Relaxed surfaces of YNiSn3 (Cmmm)

Miller indices refer to the conventional cell with roughly a = 4.4 Å, b = 23.5 Å, c = 4.3 Å. A slab's termination, or an adsorbate's site, needn't be the most stable one. Unless it was free, the lattice is the bulk crystal's, which may come from another functional.

A (131) slab (6 Ni, 18 Sn and 6 Y atoms), relaxed in RPBE with the first 10 atoms held:
30
Lattice="6.3511 0 0 1.5094 12.939 0 0 0 22.2839" pbc="T T F"
Sn 3.332 6.328 10.607
Sn 6.508 6.316 10.602
Sn 1.771 2.308 10.723
Ni 4.894 10.765 10.656
Y 4.946 3.32 11.123
Y 1.718 12.039 11.16
Sn 3.385 0.113 11.561
Ni 1.771 4.594 11.628
Sn 3.332 9.032 11.677
Sn 6.508 9.043 11.682
Sn 6.549 7.356 7.56
Sn 4.543 3.257 7.828
Sn 3.244 7.425 7.764
Sn 0.494 1.528 8.094
Y 1.645 4.502 8.426
Ni 1.661 12.055 8.36
Y 3.624 0.237 8.479
Sn 3.445 10.315 8.48
Ni 4.936 5.61 8.63
Sn 6.436 10.145 8.555
Sn 6.579 5.215 13.729
Ni 1.728 9.75 13.654
Y 1.531 2.183 13.805
Sn 3.219 5.045 13.804
Ni 5.004 3.305 13.923
Y 5.02 10.858 13.858
Sn 4.661 0.892 14.19
Sn 3.42 7.935 14.52
Sn 2.122 12.103 14.456
Sn 6.467 8.003 14.724

A (131) slab with H added as an adsorbate (1 H, 6 Ni, 18 Sn and 6 Y atoms), relaxed in RPBE with the first 16 atoms held:
31
Lattice="6.3511 0 0 1.5094 12.939 0 0 0 22.2839" pbc="T T F"
Sn 6.549 7.356 6.31
Sn 3.244 7.425 6.514
Sn 4.543 3.257 6.578
Sn 0.494 1.528 6.844
Ni 1.661 12.055 7.11
Y 3.624 0.237 7.229
Y 1.645 4.502 7.176
Sn 3.445 10.315 7.23
Sn 6.436 10.145 7.305
Ni 4.936 5.61 7.38
Sn 3.332 6.328 9.357
Sn 6.508 6.316 9.352
Ni 4.894 10.765 9.406
Sn 1.771 2.308 9.473
Y 4.946 3.32 9.873
Y 1.718 12.039 9.91
Sn 3.176 9.088 10.186
Sn 3.528 0.189 10.34
Ni 1.745 4.617 10.413
Sn 6.463 8.997 10.445
Ni 1.773 9.74 12.343
Sn 6.551 5.416 12.389
Sn 3.286 4.958 12.542
Y 4.928 10.882 12.537
Y 1.519 2.162 12.599
Ni 5.236 3.359 12.917
Sn 4.607 0.94 13.036
Sn 3.515 7.901 13.005
Sn 2.031 12.087 13.199
Sn 6.525 8.135 13.619
H 6.476 3.334 13.883

A (131) slab with H added as an adsorbate (1 H, 6 Ni, 18 Sn and 6 Y atoms), relaxed in RPBE with the first 16 atoms held:
31
Lattice="6.3511 0 0 1.5094 12.939 0 0 0 22.2839" pbc="T T F"
Sn 6.549 7.356 6.31
Sn 3.244 7.425 6.514
Sn 4.543 3.257 6.578
Sn 0.494 1.528 6.844
Ni 1.661 12.055 7.11
Y 3.624 0.237 7.229
Y 1.645 4.502 7.176
Sn 3.445 10.315 7.23
Sn 6.436 10.145 7.305
Ni 4.936 5.61 7.38
Sn 3.332 6.328 9.357
Sn 6.508 6.316 9.352
Ni 4.894 10.765 9.406
Sn 1.771 2.308 9.473
Y 4.946 3.32 9.873
Y 1.718 12.039 9.91
Sn 3.181 9.077 10.192
Ni 1.729 4.623 10.349
Sn 3.641 0.236 10.353
Sn 6.477 9 10.371
H 0.738 0.177 11.754
Ni 1.719 9.73 12.336
Y 1.354 2.107 12.537
Sn 3.18 4.997 12.503
Sn 6.507 5.18 12.453
Y 4.916 10.807 12.489
Ni 4.951 3.227 12.718
Sn 3.424 7.899 13.038
Sn 4.323 0.868 13.227
Sn 6.432 8.006 13.421
Sn 1.889 12.026 13.384

A (131) slab with H added as an adsorbate (1 H, 6 Ni, 18 Sn and 6 Y atoms), relaxed in RPBE with the first 16 atoms held:
31
Lattice="6.3511 0 0 1.5094 12.939 0 0 0 22.2839" pbc="T T F"
Sn 6.549 7.356 6.31
Sn 3.244 7.425 6.514
Sn 4.543 3.257 6.578
Sn 0.494 1.528 6.844
Ni 1.661 12.055 7.11
Y 3.624 0.237 7.229
Y 1.645 4.502 7.176
Sn 3.445 10.315 7.23
Sn 6.436 10.145 7.305
Ni 4.936 5.61 7.38
Sn 3.332 6.328 9.357
Sn 6.508 6.316 9.352
Ni 4.894 10.765 9.406
Sn 1.771 2.308 9.473
Y 4.946 3.32 9.873
Y 1.718 12.039 9.91
Sn 6.605 9.064 10.222
Ni 1.736 4.626 10.346
Sn 3.27 9.047 10.329
Sn 3.528 0.172 10.376
Ni 1.635 9.66 12.394
Sn 3.217 5.01 12.5
Sn 6.576 5.162 12.482
Y 5.052 10.786 12.535
Y 1.529 2.137 12.552
Ni 4.99 3.252 12.682
Sn 4.652 0.841 13.079
Sn 3.403 7.913 13.161
Sn 2.112 12.007 13.176
Sn 6.44 7.923 13.538
H 6.542 7.647 15.275

A (131) slab with CH3 added as an adsorbate (1 C, 3 H, 6 Ni, 18 Sn and 6 Y atoms), relaxed in RPBE with the first 16 atoms held:
34
Lattice="6.3511 0 0 1.5094 12.939 0 0 0 22.2839" pbc="T T F"
Sn 6.549 7.356 6.31
Sn 3.244 7.425 6.514
Sn 4.543 3.257 6.578
Sn 0.494 1.528 6.844
Ni 1.661 12.055 7.11
Y 3.624 0.237 7.229
Y 1.645 4.502 7.176
Sn 3.445 10.315 7.23
Sn 6.436 10.145 7.305
Ni 4.936 5.61 7.38
Sn 3.332 6.328 9.357
Sn 6.508 6.316 9.352
Ni 4.894 10.765 9.406
Sn 1.771 2.308 9.473
Y 4.946 3.32 9.873
Y 1.718 12.039 9.91
Sn 3.179 9.086 10.184
Sn 3.517 0.186 10.324
Ni 1.773 4.611 10.44
Sn 6.465 9.001 10.434
Sn 6.505 5.442 12.324
Ni 1.767 9.749 12.33
Sn 3.348 4.938 12.539
Y 4.916 10.883 12.53
Y 1.445 2.214 12.676
Sn 4.583 0.978 12.938
Sn 3.502 7.903 13.003
Ni 5.331 3.379 13.137
Sn 1.992 12.089 13.196
Sn 6.518 8.135 13.595
C 6.589 3.103 14.742
H 1.168 3.696 14.863
H 0.456 2.059 15.058
H 5.898 3.497 15.502

A (131) slab with CH3 added as an adsorbate (1 C, 3 H, 6 Ni, 18 Sn and 6 Y atoms), relaxed in RPBE with the first 16 atoms held:
34
Lattice="6.3511 0 0 1.5094 12.939 0 0 0 22.2839" pbc="T T F"
Sn 6.549 7.356 6.31
Sn 3.244 7.425 6.514
Sn 4.543 3.257 6.578
Sn 0.494 1.528 6.844
Ni 1.661 12.055 7.11
Y 3.624 0.237 7.229
Y 1.645 4.502 7.176
Sn 3.445 10.315 7.23
Sn 6.436 10.145 7.305
Ni 4.936 5.61 7.38
Sn 3.332 6.328 9.357
Sn 6.508 6.316 9.352
Ni 4.894 10.765 9.406
Sn 1.771 2.308 9.473
Y 4.946 3.32 9.873
Y 1.718 12.039 9.91
Sn 6.598 9.058 10.24
Ni 1.74 4.625 10.349
Sn 3.261 9.052 10.322
Sn 3.527 0.172 10.375
Ni 1.624 9.654 12.405
Y 1.519 2.136 12.549
Sn 3.217 5.01 12.505
Sn 6.573 5.171 12.478
Y 5.05 10.785 12.532
Ni 4.996 3.252 12.684
Sn 4.645 0.842 13.08
Sn 3.419 7.919 13.135
Sn 2.105 12.005 13.176
Sn 6.453 7.921 13.582
C 6.578 7.617 15.788
H 1.179 7.126 16.022
H 5.743 6.987 16.118
H 6.531 8.596 16.282

A (131) slab (6 Ni, 18 Sn and 6 Y atoms), relaxed in RPBE with the first 16 atoms held:
30
Lattice="6.3511 0 0 1.5094 12.939 0 0 0 22.2839" pbc="T T F"
Sn 6.549 7.356 6.31
Sn 3.244 7.425 6.514
Sn 4.543 3.257 6.578
Sn 0.494 1.528 6.844
Ni 1.661 12.055 7.11
Y 3.624 0.237 7.229
Y 1.645 4.502 7.176
Sn 3.445 10.315 7.23
Sn 6.436 10.145 7.305
Ni 4.936 5.61 7.38
Sn 3.332 6.328 9.357
Sn 6.508 6.316 9.352
Ni 4.894 10.765 9.406
Sn 1.771 2.308 9.473
Y 4.946 3.32 9.873
Y 1.718 12.039 9.91
Sn 3.193 9.078 10.206
Ni 1.741 4.625 10.347
Sn 3.527 0.176 10.375
Sn 6.487 9.003 10.392
Ni 1.753 9.718 12.352
Sn 3.208 4.994 12.518
Sn 6.57 5.202 12.477
Y 4.982 10.814 12.55
Y 1.514 2.158 12.556
Ni 5.013 3.271 12.69
Sn 3.476 7.896 13.036
Sn 4.626 0.868 13.083
Sn 2.104 12.071 13.175
Sn 6.488 8.009 13.47
